Relaxed point defects in AgGeSiP3 (Cm)

Each is one defect in a periodic cell, named by the atoms that it adds and removes. Nearby atoms may have rearranged, and its site needn't be the most stable one. Unless it was free, the lattice is the bulk crystal's, which may come from another functional.

One interstitial F atom (Ag24FGe24P72Si24, charge -1), loosely relaxed in r2SCAN:
145
Lattice="4.8862 11.2605 -10.0964 -4.8862 11.2605 10.0964 15.1858 0 -5.0637" pbc="T T T"
P 16.408 11.257 -12.253
Si 14.187 11.259 -11.828
P 13.689 9.391 -10.563
P 7.219 11.105 -10.588
P 13.77 13.144 -10.574
Ag 11.269 9.411 -10.125
Ag 11.412 13.173 -10.099
F 8.711 13.135 -9.952
P 10.596 7.524 -8.647
P 10.6 11.279 -8.639
P 10.593 15.039 -8.635
Ge 8.287 11.221 -8.471
Ge 14.697 5.638 -8.428
Ge 8.322 7.499 -8.413
Ge 14.698 9.398 -8.428
Ge 14.725 13.141 -8.42
Ge 14.699 16.887 -8.428
P 13.946 3.752 -7.212
P 13.948 7.517 -7.201
P 7.586 9.366 -7.168
P 13.947 11.268 -7.196
P 7.573 13.143 -7.224
P 13.947 15.013 -7.197
P 13.948 18.765 -7.201
Si 11.726 7.519 -6.771
Si 5.366 9.377 -6.756
Si 11.718 11.26 -6.775
Si 5.372 13.144 -6.767
Si 11.718 15.029 -6.775
P 11.257 5.64 -5.52
P 4.87 7.511 -5.5
P 11.252 9.393 -5.501
P 4.884 11.266 -5.509
P 11.243 13.145 -5.515
P 4.884 15.025 -5.51
P 11.253 16.895 -5.501
Ag 15.133 3.798 -5.08
Ag 8.844 5.65 -5.08
Ag 2.456 7.54 -5.076
Ag 8.839 9.389 -5.057
Ag 2.469 11.274 -5.074
Ag 8.816 13.15 -5.11
Ag 2.469 15.022 -5.075
Ag 8.839 16.907 -5.057
P 8.172 3.777 -3.607
P 1.778 5.658 -3.624
P 8.151 7.514 -3.592
P 1.786 9.409 -3.585
P 8.172 11.284 -3.599
P 1.812 13.149 -3.581
P 8.17 15.015 -3.596
P 1.787 16.89 -3.587
P 8.15 18.78 -3.589
Ge 12.264 1.881 -3.388
Ge 5.892 3.766 -3.393
Ge 12.259 5.648 -3.38
Ge 5.878 7.508 -3.365
Ge 12.253 9.397 -3.363
Ge 5.899 11.268 -3.375
Ge 12.245 13.144 -3.376
Ge 5.896 15.019 -3.376
Ge 12.257 16.891 -3.364
Ge 5.878 18.783 -3.362
Ge 12.258 20.638 -3.382
P 5.221 1.886 -2.18
P 11.522 3.764 -2.158
P 5.119 5.637 -2.142
P 11.497 7.513 -2.146
P 5.139 9.398 -2.142
P 11.518 11.272 -2.118
P 5.16 13.141 -2.133
P 11.518 15.014 -2.118
P 5.139 16.888 -2.142
P 11.498 18.771 -2.146
P 5.117 20.649 -2.138
Si 9.301 3.766 -1.734
Si 2.882 5.711 -1.736
Si 9.277 7.516 -1.719
Si 2.916 9.425 -1.712
Si 9.291 11.274 -1.716
Si 2.937 13.145 -1.706
Si 9.292 15.014 -1.715
Si 2.918 16.866 -1.713
Si 9.279 18.77 -1.718
Si 2.879 20.577 -1.738
Si 3.033 1.881 -1.443
P 2.338 3.92 -0.493
P 8.804 5.636 -0.467
P 2.431 7.572 -0.463
P 8.796 9.394 -0.465
P 2.432 11.288 -0.452
P 2.433 15.005 -0.454
P 8.798 16.895 -0.463
P 2.432 18.72 -0.461
P 8.839 13.145 -0.439
Ag 6.383 5.639 -0.033
Ag 0.014 7.532 -0.027
Ag 12.756 7.499 -0.046
Ag 6.38 9.4 -0.025
Ag 0.013 11.275 -0.02
Ag 6.419 13.152 -0.02
Ag 0.014 15.016 -0.023
Ag 6.381 16.903 -0.023
Ag 0.014 18.762 -0.027
P -0.649 1.889 1.451
P -0.658 5.672 1.473
P 5.707 7.522 1.451
P -0.661 9.4 1.46
P 5.707 11.28 1.452
P -0.666 13.148 1.461
P 5.705 15.023 1.451
P -0.659 16.895 1.458
P -0.659 20.624 1.471
Ge 3.395 3.813 1.631
Ge 3.433 7.529 1.682
Ge 9.809 9.385 1.666
Ge 3.438 11.273 1.685
Ge 9.903 13.141 1.686
Ge 3.434 15.011 1.684
P 2.697 5.663 2.932
P 2.689 9.399 2.916
P 9.059 11.267 2.885
P 2.687 13.14 2.921
P 2.69 16.885 2.915
Si 0.477 5.653 3.343
Si 6.84 7.507 3.325
Si 0.464 9.397 3.335
Si 6.845 11.267 3.319
Si 0.46 13.144 3.335
Si 6.844 15.02 3.317
Si 0.465 16.894 3.334
P -0.016 7.522 4.599
P 6.368 9.386 4.576
P -0.024 11.266 4.588
P 6.361 13.145 4.577
P -0.026 15.027 4.586
Ag 3.957 9.38 5.018
Ag 10.243 11.242 5.02
Ag 3.947 13.146 5.03
Ag -2.442 11.339 5.083
Ag -2.445 14.953 5.085
P -3.11 9.38 6.47
P 3.284 11.257 6.492
Ge 1.005 11.263 6.709
P -3.006 13.145 6.676

One interstitial Cl atom (Ag9ClGe9P27Si9, charge -1), loosely relaxed in r2SCAN:
55
Lattice="0 -11.2605 0 10.2995 0 5.0327 -8.8144 -5.6303 5.0559" pbc="T T T"
Ag 0.135 -7.431 0.116
P -0.678 -9.385 1.486
P -0.663 -5.574 1.473
P -0.692 -1.808 1.527
Ge 3.265 -0.231 1.732
Ge -2.956 -13.103 1.758
Ge 3.121 -3.795 1.774
P -3.784 -7.541 2.705
P 2.638 -9.501 2.76
P 2.694 -5.767 2.836
P -3.755 -11.171 2.869
P -3.713 -3.743 2.9
P 2.491 -1.962 3.059
Si 0.522 -9.709 3.324
Si 0.513 -5.762 3.308
Si -5.925 -15 3.405
Si 0.291 -13.229 3.464
Si 6.856 -3.749 3.479
P 6.328 -9.409 4.423
P 0.067 -7.704 4.485
P -6.448 -9.432 4.576
Ag -2.304 -7.296 4.564
P -6.412 -5.703 4.592
P 6.356 -5.672 4.552
P 0.004 -3.923 4.627
Ag -2.246 -14.168 4.65
P -6.231 -13.145 4.683
P -0.253 -11.381 4.72
P 6.331 -1.898 4.708
Ag -2.595 -10.27 4.863
Ag 3.868 -9.264 4.87
Ag 3.882 -5.567 4.965
Ag 10.207 -3.603 5.005
Ag 3.844 -13.081 5.102
P -2.628 -12.352 6.363
P 3.231 -11.154 6.474
Ge 7.326 -9.422 6.539
P 3.218 -7.511 6.457
Cl -3.061 -15.466 6.635
P 3.274 -3.792 6.552
Ge 0.953 -11.339 6.743
Ge 0.944 -7.569 6.668
P -3.313 -6.79 6.695
Ge 7.34 -5.607 6.684
Ge -4.918 -13.193 6.774
P -3.359 -9 6.803
Ge 0.986 -3.81 6.766
P 0.217 -9.429 7.941
P 0.176 -5.723 7.91
P 0.422 -13.191 8.088
Si -1.811 -13.067 8.268
Si 4.318 -7.546 8.333
Si -2.068 -5.767 8.321
Si 4.323 -11.331 8.358
Ag 1.409 -16.779 9.995

One interstitial Cl atom (Ag9ClGe9P27Si9, charge +1), loosely relaxed in r2SCAN:
55
Lattice="0 -11.2605 0 10.2995 0 5.0327 -8.8144 -5.6303 5.0559" pbc="T T T"
P -0.71 -10.656 1.636
P -0.657 -5.018 1.551
Cl -0.283 -8.031 1.675
Ge 3.42 -7.521 1.708
Ge -2.894 -5.626 1.66
Ge 3.457 -3.744 1.692
P -0.786 -1.612 1.726
P -3.476 -7.629 2.834
P 2.713 -9.436 2.904
P 2.724 -5.62 2.922
P 2.717 -1.876 2.929
P -3.742 -11.32 3.019
P -3.701 -3.82 2.962
Si 0.468 -9.514 3.257
Si -5.937 -11.285 3.408
Si 0.502 -5.6 3.36
Si 0.53 -13.127 3.535
P 0.052 -7.587 4.544
P -6.216 -5.713 4.549
P -6.397 -13.156 4.629
P 6.402 -9.496 4.556
P -6.346 -9.354 4.602
P 6.383 -5.681 4.58
P -0.018 -3.765 4.643
P 6.353 -1.946 4.583
P 0.02 -11.262 4.729
Ag -2.477 -14.902 5.05
Ag 3.909 -13.019 5.036
Ag 3.96 -9.32 4.983
Ag -2.395 -7.412 4.99
Ag 3.939 -5.525 5.016
Ag -2.452 -11.174 5.084
P -3.074 -9.306 6.531
P 3.367 -7.487 6.473
P -3.075 -5.619 6.495
P 3.289 -3.712 6.512
P -3.106 -13.097 6.558
P 3.294 -11.209 6.551
Ge 1.06 -7.541 6.637
Ge 1.017 -14.988 6.742
Ge 7.403 -9.644 6.669
Ge -5.344 -5.649 6.735
Ge 7.189 -13.183 6.791
Ge 1.031 -11.26 6.801
P 0.224 -5.673 7.783
P 0.268 -13.138 7.993
P 0.297 -9.34 7.961
Si 4.573 -7.571 8.303
Si -1.953 -13.186 8.406
Si -1.941 -9.424 8.388
Si -1.961 -5.711 8.356
Si 4.385 -3.773 8.389
Ag 1.708 -5.629 9.605
Ag 1.607 -12.128 9.765
Ag 1.527 -8.773 10.025

One interstitial Cl atom (Ag9ClGe9P27Si9, atomic moments summing to 0.5 μB), loosely relaxed in r2SCAN:
55
Lattice="0 -11.2605 0 10.2995 0 5.0327 -8.8144 -5.6303 5.0559" pbc="T T T"
P -0.609 -10.783 1.631
Ge -2.754 -9.535 1.628
Cl -0.145 -8.087 1.639
P -0.716 -5.036 1.599
Ge 3.411 -7.53 1.71
Ge -2.968 -5.588 1.703
P -0.712 -1.696 1.723
Ge -3.058 -13.153 1.773
P -3.585 -7.553 2.818
P 2.744 -9.45 2.932
P 2.695 -5.632 2.914
P 2.743 -1.89 2.932
P -3.682 -11.255 2.963
P -3.73 -3.764 2.978
Si 0.507 -9.606 3.235
Si -5.868 -11.257 3.39
Si 6.833 -7.556 3.365
Si 0.474 -5.658 3.369
Si 0.558 -13.176 3.537
P 0.035 -7.657 4.514
P -6.403 -13.101 4.624
P 6.395 -9.477 4.57
P -6.33 -9.337 4.59
P -6.245 -5.651 4.573
P 6.363 -5.656 4.591
P -0.021 -3.806 4.648
P 6.377 -1.919 4.598
P 0.041 -11.322 4.731
Ag -2.413 -7.438 4.944
Ag 3.934 -13.015 5.047
Ag 3.957 -9.303 5.024
Ag 3.908 -5.513 5.011
Ag -2.483 -14.901 5.069
Ag -2.434 -11.174 5.062
P -3.078 -9.318 6.526
P 3.315 -7.463 6.485
P -3.071 -5.647 6.475
P 3.272 -3.7 6.526
P -3.117 -13.078 6.56
P 3.299 -11.206 6.566
Ge 1.015 -7.549 6.617
Ge -5.357 -9.385 6.74
Ge -5.334 -5.648 6.739
Ge 1.001 -14.992 6.75
Ge 1.031 -11.28 6.812
P 0.185 -5.68 7.765
P 0.248 -13.144 8.013
P 0.275 -9.349 7.951
Si 4.522 -7.498 8.319
Si 4.366 -14.989 8.405
Si -1.959 -9.41 8.392
Si -1.99 -5.679 8.358
Ag 1.695 -5.606 9.539
Ag 1.573 -12.079 9.778
Ag 1.542 -8.874 10

One interstitial B atom (Ag9BGe9P27Si9, charge +3), loosely relaxed in r2SCAN:
55
Lattice="0 -11.2605 0 10.2995 0 5.0327 -8.8144 -5.6303 5.0559" pbc="T T T"
Ag -0.019 -10.985 0.029
P -0.647 -1.731 1.433
P -0.653 -9.186 1.52
P -0.661 -5.484 1.496
Ge -2.967 -9.425 1.749
Ge -2.919 -5.645 1.744
P 2.871 -9.41 2.763
P 2.735 -1.897 2.849
P -3.688 -11.355 2.91
P 2.631 -5.6 2.935
P -3.668 -3.756 2.919
P -3.663 -7.545 2.953
B 4.771 -8.896 3.279
Si 0.495 -1.914 3.288
Si 0.482 -9.443 3.41
Si -5.882 -7.548 3.377
Si 0.416 -5.643 3.375
P 6.391 -9.435 4.376
P -6.495 -13.157 4.451
P -6.416 -5.653 4.543
P 6.365 -1.911 4.524
P -0.009 -11.357 4.593
P -6.407 -9.434 4.588
P 0.009 -7.572 4.619
P 6.388 -5.632 4.649
P -0.051 -3.759 4.583
Ag 3.927 -12.94 4.948
Ag 3.94 -5.411 4.949
Ag -2.449 -11.385 4.997
Ag 10.232 -7.276 5.027
Ag -2.508 -14.925 5.08
Ag -2.446 -7.764 5.056
Ag 3.84 -9.201 5.197
P -2.999 -5.781 6.353
P 3.282 -3.613 6.442
P 3.267 -11.165 6.456
P -3.099 -9.653 6.535
P 3.296 -7.298 6.545
Ge -5.641 -12.997 6.587
Ge -5.313 -5.743 6.599
Ge 0.992 -11.221 6.707
Ge -5.402 -9.429 6.71
Ge 1.002 -7.498 6.746
Ge 1.005 -3.739 6.676
Ge 7.372 -1.91 6.667
P -3.349 -13.497 6.907
P 0.366 -13.109 7.932
P 0.285 -9.38 7.971
P 0.332 -5.608 7.961
Si 4.392 -11.264 8.342
Si -1.897 -5.758 8.257
Si 4.404 -3.784 8.312
Si -1.936 -9.434 8.4
Si -1.789 -13.039 8.456
Ag 1.463 -9.199 10.07

One interstitial B atom (Ag9BGe9P27Si9, charge +1), loosely relaxed in r2SCAN:
55
Lattice="0 -11.2605 0 10.2995 0 5.0327 -8.8144 -5.6303 5.0559" pbc="T T T"
Ag -0.059 -10.956 0.099
Ag -0.012 -3.678 0.063
P -0.84 -5.675 1.455
P -0.64 -1.771 1.467
Ge 3.447 -11.273 1.709
P -0.68 -9.163 1.729
B -0.144 -7.354 1.877
P -3.651 -11.27 2.91
P 2.802 -5.688 2.876
P -3.684 -3.775 2.879
P 2.723 -1.909 2.917
P 2.764 -9.401 2.955
P -3.719 -7.476 2.962
Si 0.628 -6.04 3.218
Si 0.5 -2 3.348
Si -5.94 -7.52 3.424
Si 0.575 -9.442 3.54
P 6.236 -5.724 4.457
P 0.046 -3.969 4.459
P -6.31 -13.177 4.588
P 0.014 -11.379 4.609
P -6.385 -9.442 4.643
P 6.338 -9.435 4.568
P -6.408 -5.63 4.65
P 6.35 -1.943 4.571
P 0.02 -7.608 4.777
Ag -2.376 -3.675 4.925
Ag 3.914 -13.01 5.018
Ag -2.435 -11.125 5.013
Ag -2.447 -7.33 5.03
Ag 3.843 -5.525 5.042
Ag 3.916 -9.239 5.088
P -3.061 -13.131 6.418
P 3.282 -11.207 6.529
P -3.07 -9.291 6.484
P -3.091 -5.525 6.537
P 3.26 -3.688 6.5
P 3.25 -7.441 6.591
Ge 7.127 -5.653 6.605
Ge 0.969 -3.841 6.623
Ge -5.325 -13.182 6.722
Ge 0.996 -11.289 6.725
Ge -5.34 -9.395 6.744
Ge 7.253 -9.344 6.734
Ge 7.355 -1.889 6.692
Ge 0.995 -7.546 6.888
P 0.196 -13.211 7.81
P 0.26 -9.477 8.045
P 0.265 -5.623 8.028
Si -2.004 -13.214 8.314
Si 4.427 -11.274 8.382
Si -1.982 -9.438 8.369
Si -1.968 -5.68 8.398
Si 4.393 -3.788 8.363
Ag 1.573 -12.936 9.718

One interstitial B atom (Ag9BGe9P27Si9, charge -1), loosely relaxed in r2SCAN:
55
Lattice="0 -11.2605 0 10.2995 0 5.0327 -8.8144 -5.6303 5.0559" pbc="T T T"
P -0.626 -5.597 1.35
P -0.614 -1.779 1.484
P -0.697 -9.346 1.569
Ge 3.326 -10.929 1.823
P 2.912 -5.332 2.695
P -3.709 -7.533 2.791
P 2.768 -1.798 2.803
P -3.672 -11.323 2.869
P -3.643 -3.813 2.866
Si 0.723 -5.465 3.076
P 2.263 -8.563 3.302
Si 0.578 -2.019 3.309
Si 0.255 -9.63 3.519
B 1.07 -7.216 3.834
P 6.31 -9.529 4.515
P -6.296 -9.364 4.527
P 6.341 -5.78 4.52
P 0.035 -3.868 4.511
P 6.405 -2.014 4.543
P -6.354 -13.168 4.569
P -0.025 -11.558 4.624
P -6.314 -5.638 4.607
P -0.308 -7.931 4.885
Ag -2.649 -7.183 4.896
Ag 3.863 -5.582 4.944
Ag 3.94 -1.824 4.938
Ag -2.488 -11.22 4.988
Ag 3.874 -9.377 4.967
Ag -2.41 -3.746 4.961
Ag -8.701 -9.205 5.092
P -2.883 -9.269 6.419
P -3.08 -13.16 6.457
P 3.27 -11.285 6.48
P 3.211 -7.501 6.472
P 3.312 -3.737 6.477
Ge -5.155 -9.164 6.578
Ge 7.394 -5.667 6.64
P -3.157 -5.545 6.564
Ge -5.357 -12.988 6.699
Ge 0.998 -11.412 6.75
Ge 7.32 -9.452 6.652
Ge 1.033 -3.903 6.661
Ge 7.393 -1.941 6.682
Ge 0.951 -7.723 6.85
P 0.282 -13.324 7.943
P 0.286 -5.749 7.958
P 0.327 -9.594 8.097
Si -1.96 -13.266 8.332
Si 4.411 -11.291 8.336
Si 4.377 -7.473 8.315
Si -1.947 -5.738 8.329
Si -1.917 -9.511 8.363
Si 4.421 -3.813 8.358
Ag 1.498 -13.112 10.036
Ag 1.517 -16.711 10.054

One interstitial B atom (Ag9BGe9P27Si9, charge -3), loosely relaxed in r2SCAN:
55
Lattice="0 -11.2605 0 10.2995 0 5.0327 -8.8144 -5.6303 5.0559" pbc="T T T"
P -0.726 -9.319 1.453
P -0.687 -1.798 1.471
P -0.745 -5.512 1.556
Ge 3.362 -3.938 1.731
Ge 3.27 -0.252 1.661
Ge -3.018 -5.414 1.841
P -3.688 -11.406 2.766
P -3.737 -7.523 2.826
P 2.648 -5.852 2.812
P 2.63 -9.596 2.868
P 2.655 -2.059 2.942
Si 0.438 -9.455 3.308
Si 0.501 -5.597 3.329
Si 0.451 -1.963 3.301
Si -5.904 -3.857 3.421
P -3.659 -3.907 3.633
P 6.343 -9.359 4.46
P -0.02 -7.543 4.535
P 6.43 -1.774 4.479
P -6.459 -13.244 4.601
P -0.043 -11.334 4.554
P -6.383 -9.526 4.591
P -6.519 -5.795 4.567
P 6.457 -5.571 4.649
P -0.025 -3.735 4.633
Ag -2.492 -11.123 4.88
Ag -2.474 -7.438 4.916
Ag 3.944 -5.549 4.898
Ag 3.967 -13.041 4.989
Ag 3.874 -9.308 4.953
Ag 10.213 -7.305 5.067
B -3.785 -15.355 5.473
Ag -2.034 -13.906 5.462
Ge -5.027 -13.959 6.32
P -3.262 -5.628 6.348
P 3.27 -11.241 6.505
P -3.139 -9.289 6.493
P 3.262 -7.473 6.465
P 3.431 -3.764 6.498
Ge 0.978 -11.238 6.699
Ge 7.271 -9.432 6.673
Ge 0.978 -7.502 6.666
Ge 1.137 -3.698 6.688
Ge 7.308 -2.236 6.701
P -3.452 -12.354 6.906
P 0.237 -5.571 7.839
P 0.232 -9.348 7.931
P 0.302 -13.117 7.956
Si -1.996 -5.567 8.226
Si -1.93 -13.069 8.341
Si 4.418 -11.381 8.365
Si -2.006 -9.327 8.374
Si 4.357 -7.625 8.353
Ag 1.33 -16.775 10.009
Ag 1.458 -9.276 10.052

One interstitial B atom (Ag9BGe9P27Si9, charge -2, atomic moments summing to 0.5 μB), loosely relaxed in r2SCAN:
55
Lattice="0 -11.2605 0 10.2995 0 5.0327 -8.8144 -5.6303 5.0559" pbc="T T T"
P -0.639 -5.586 1.348
P -0.613 -1.777 1.487
P -0.692 -9.366 1.562
Ge 3.325 -10.895 1.886
P 2.91 -5.339 2.709
P -3.725 -7.526 2.784
P 2.765 -1.803 2.801
P -3.678 -11.317 2.865
P -3.653 -3.814 2.862
Si 0.715 -5.49 3.082
P 2.269 -8.555 3.343
Si 0.576 -2.013 3.313
Si 0.27 -9.589 3.518
B 1.085 -7.19 3.859
P 6.334 -9.527 4.525
P -6.295 -9.356 4.519
P 6.341 -5.781 4.509
P 0.032 -3.865 4.494
P 6.414 -2.022 4.536
P -6.351 -13.161 4.566
P -0.026 -11.541 4.606
P -6.296 -5.636 4.634
P -0.314 -7.899 4.869
Ag -2.654 -7.169 4.89
Ag 3.946 -1.839 4.935
Ag -2.493 -11.229 4.987
Ag 3.9 -9.38 4.955
Ag 3.873 -5.569 4.959
Ag -2.411 -3.763 4.957
Ag -8.699 -9.204 5.099
P -2.882 -9.267 6.412
P -3.081 -13.168 6.459
P 3.267 -11.284 6.464
P 3.206 -7.514 6.465
P 3.304 -3.739 6.488
Ge -5.161 -9.181 6.579
Ge 7.392 -5.661 6.628
P -3.17 -5.549 6.579
Ge 1.022 -3.91 6.648
Ge -5.368 -13.003 6.714
Ge 0.989 -11.42 6.739
Ge 7.337 -9.441 6.658
Ge 7.393 -1.94 6.682
Ge 0.93 -7.747 6.819
P 0.291 -13.328 7.946
P 0.291 -5.757 7.939
P 0.333 -9.617 8.105
Si -1.952 -13.265 8.329
Si 4.401 -11.287 8.325
Si 4.36 -7.468 8.303
Si -1.936 -5.736 8.328
Si -1.905 -9.522 8.352
Si 4.41 -3.816 8.37
Ag 1.528 -16.712 10.027
Ag 1.494 -13.124 10.059

One interstitial B atom (Ag9BGe9P27Si9, atomic moments summing to 0.5 μB), loosely relaxed in r2SCAN:
55
Lattice="0 -11.2605 0 10.2995 0 5.0327 -8.8144 -5.6303 5.0559" pbc="T T T"
Ag -0.008 -3.675 0.036
Ag -0.04 -11.006 0.06
P -0.813 -5.66 1.419
P -0.648 -1.794 1.469
Ge 3.446 -11.269 1.71
Ge -2.98 -9.354 1.727
P -0.621 -9.198 1.664
Ge 3.46 -3.778 1.698
B -0.146 -7.381 1.85
P -3.662 -11.276 2.917
P 2.76 -5.69 2.888
P -3.704 -3.755 2.892
P 2.711 -1.909 2.911
P 2.762 -9.404 2.967
P -3.688 -7.478 2.959
Si 0.57 -6.069 3.176
Si -5.909 -7.531 3.415
Si 0.485 -1.99 3.355
Si 6.845 -0.033 3.35
Si 0.564 -9.434 3.521
P 6.249 -5.709 4.5
P 0.044 -3.951 4.454
P -6.317 -13.173 4.592
P 0.006 -11.365 4.597
P -6.375 -9.446 4.637
P 6.361 -9.421 4.598
P -6.394 -5.644 4.64
P 6.348 -1.932 4.58
P 0.013 -7.597 4.751
Ag -2.381 -3.673 4.932
Ag 3.903 -13.011 5.016
Ag -2.443 -11.144 5.028
Ag 3.84 -5.531 5.04
Ag 3.931 -9.251 5.091
Ag -2.448 -7.356 5.053
P -3.073 -13.137 6.447
P 3.273 -11.21 6.541
P -3.081 -9.309 6.507
P -3.092 -5.533 6.546
P 3.246 -3.69 6.505
P 3.259 -7.448 6.595
Ge 7.174 -5.629 6.642
Ge 0.953 -3.823 6.62
Ge -5.34 -13.174 6.736
Ge 0.981 -11.284 6.72
Ge 7.348 -1.886 6.706
Ge 0.989 -7.547 6.857
P 0.19 -13.2 7.822
P 0.256 -9.458 8.03
P 0.261 -5.621 8.009
Si -2.007 -13.199 8.339
Si 4.428 -11.295 8.389
Si -1.982 -9.434 8.386
Si 4.38 -3.782 8.364
Ag 1.59 -12.855 9.686

One interstitial B atom (Ag9BGe9P27Si9, charge +2, atomic moments summing to 0.5 μB), loosely relaxed in r2SCAN:
55
Lattice="0 -11.2605 0 10.2995 0 5.0327 -8.8144 -5.6303 5.0559" pbc="T T T"
Ag -0.018 -11.037 0.016
P -0.569 -9.231 1.545
P -0.683 -5.484 1.513
P -0.655 -1.757 1.451
Ge -2.912 -9.442 1.686
Ge -2.943 -5.654 1.748
P 2.903 -9.386 2.763
P 2.734 -1.891 2.842
P -3.669 -11.35 2.911
P -3.663 -7.57 2.923
P 2.618 -5.592 2.929
P -3.683 -3.763 2.929
B 4.795 -8.876 3.234
Si 0.498 -1.914 3.298
Si 0.556 -9.436 3.416
Si 0.408 -5.638 3.384
P 6.328 -9.418 4.336
P -6.526 -13.159 4.434
P -6.411 -5.672 4.54
P 6.364 -1.914 4.532
P 0.031 -11.347 4.602
P -6.395 -9.451 4.575
P 0.028 -7.576 4.623
P 6.37 -5.61 4.646
P -0.061 -3.754 4.598
Ag 3.92 -12.97 4.941
Ag -2.409 -11.324 4.972
Ag -2.438 -7.766 5.028
Ag 3.912 -5.421 4.953
Ag -2.522 -14.934 5.088
Ag 10.204 -7.295 5.061
Ag 3.876 -9.185 5.216
P 3.296 -11.17 6.45
P -3.002 -5.799 6.357
P -3.096 -9.638 6.542
P 3.256 -3.619 6.46
Ge -5.648 -12.979 6.564
P 3.266 -7.288 6.556
Ge -5.307 -5.732 6.595
Ge 0.982 -14.995 6.701
Ge 1.019 -11.229 6.723
Ge -5.4 -9.425 6.704
Ge 7.363 -1.916 6.682
Ge 0.987 -7.483 6.762
P -3.36 -13.448 6.879
P 0.342 -13.101 7.958
P 0.288 -9.382 7.973
P 0.295 -5.602 7.98
Si 4.413 -11.282 8.331
Si -1.934 -5.743 8.273
Si 4.388 -3.789 8.319
Si -1.935 -9.423 8.403
Si 4.424 -7.559 8.392
Si -1.825 -13.024 8.464
Ag 1.476 -9.212 10.071

One interstitial Zn atom (Ag9Ge9P27Si9Zn, charge +2), loosely relaxed in r2SCAN:
55
Lattice="0 -11.2605 0 10.2995 0 5.0327 -8.8144 -5.6303 5.0559" pbc="T T T"
P -0.642 -9.303 1.473
P -0.649 -5.539 1.493
P -0.656 -1.818 1.484
Ge -2.916 -5.642 1.713
Ge -2.921 -1.927 1.711
Ge -2.907 -9.419 1.763
P 2.656 -9.422 2.779
P -3.684 -11.321 2.907
P -3.674 -7.535 2.905
P -3.688 -3.796 2.939
P 2.661 -1.952 2.936
P 2.676 -5.614 2.954
Si 0.448 -9.433 3.356
Si 6.932 -7.446 3.392
Si 0.449 -5.662 3.366
Si 0.438 -1.939 3.361
P -6.432 -13.199 4.519
P -6.431 -5.749 4.518
P -0.004 -11.321 4.602
P -6.397 -9.469 4.577
P 6.49 -9.442 4.594
P 0.004 -7.57 4.601
P 6.356 -5.636 4.637
P -0.047 -3.815 4.628
P 6.355 -1.964 4.633
Ag -2.426 -11.059 4.947
Ag 3.975 -9.253 4.868
Ag -2.482 -14.892 5.034
Ag 3.908 -12.988 4.998
Ag 10.267 -11.134 5.029
Ag -2.436 -7.545 4.974
Ag 10.268 -7.344 5.029
Ag 3.902 -5.486 5.034
P 3.307 -7.478 6.446
P 3.291 -11.144 6.457
P -3.109 -9.369 6.55
P 3.263 -3.662 6.504
P -3.127 -12.968 6.576
P -3.119 -5.788 6.564
Ge -5.514 -13.043 6.666
Ge 1.021 -11.259 6.714
Ge -5.408 -9.415 6.719
Ge 1.027 -7.551 6.709
Ge -5.495 -5.794 6.657
Ge 0.989 -3.773 6.735
Zn -3.627 -15.009 7.508
P 0.311 -13.136 7.957
P 0.281 -9.407 7.956
P 0.314 -5.683 7.951
Si 4.387 -11.306 8.331
Si 4.401 -7.607 8.335
Si -1.946 -9.42 8.403
Si -1.884 -5.778 8.436
Si 4.385 -3.828 8.361
Ag 1.47 -9.244 10.058

One interstitial Zn atom (Ag9Ge9P27Si9Zn), loosely relaxed in r2SCAN:
55
Lattice="0 -11.2605 0 10.2995 0 5.0327 -8.8144 -5.6303 5.0559" pbc="T T T"
P -0.7 -1.828 1.496
P -0.626 -9.334 1.604
P -0.624 -5.578 1.557
Ge 3.316 -11.296 1.745
Zn 1.399 -7.793 1.733
Ge 3.293 -3.869 1.729
P -3.74 -11.192 2.798
P 2.699 -5.879 2.824
P -3.711 -7.484 2.9
P -3.668 -3.756 2.902
P 2.588 -1.963 2.94
P 2.529 -9.452 2.962
Si 0.523 -5.743 3.443
Si 6.804 -3.789 3.356
Si 0.374 -1.981 3.392
Si 0.382 -9.697 3.539
P 6.332 -9.38 4.482
P 6.387 -5.715 4.549
P -6.114 -13.19 4.63
P -6.431 -9.426 4.604
P -6.423 -5.667 4.619
P -0.051 -3.893 4.639
P 6.299 -1.913 4.581
P -0.273 -11.488 4.724
P -0.051 -7.658 4.654
Ag -2.653 -10.554 4.858
Ag 3.917 -5.644 4.94
Ag 3.839 -13.05 5.02
Ag 3.899 -9.219 4.983
Ag -2.495 -7.326 4.996
Ag 10.23 -3.652 5.022
Ag -2.501 -14.864 5.068
Ag 10.231 -11.109 5.052
P -2.514 -12.696 6.287
P 3.225 -11.184 6.462
P -3.196 -5.511 6.527
P 3.314 -3.793 6.456
Ge 7.335 -9.302 6.636
P 3.229 -7.473 6.552
Ge -4.606 -13.518 6.669
Ge 7.318 -13.117 6.701
Ge 0.946 -11.326 6.716
P -3.273 -9.092 6.66
Ge 7.355 -5.635 6.698
Ge 1.044 -3.858 6.719
Ge 0.955 -7.568 6.765
P 0.398 -13.233 7.96
P 0.209 -9.451 7.973
P 0.24 -5.684 7.989
Si -1.811 -13.153 8.299
Si 4.345 -11.264 8.336
Si 4.359 -7.526 8.405
Si -2.002 -5.656 8.366
Si 4.393 -3.806 8.353
Ag 1.644 -12.671 9.844
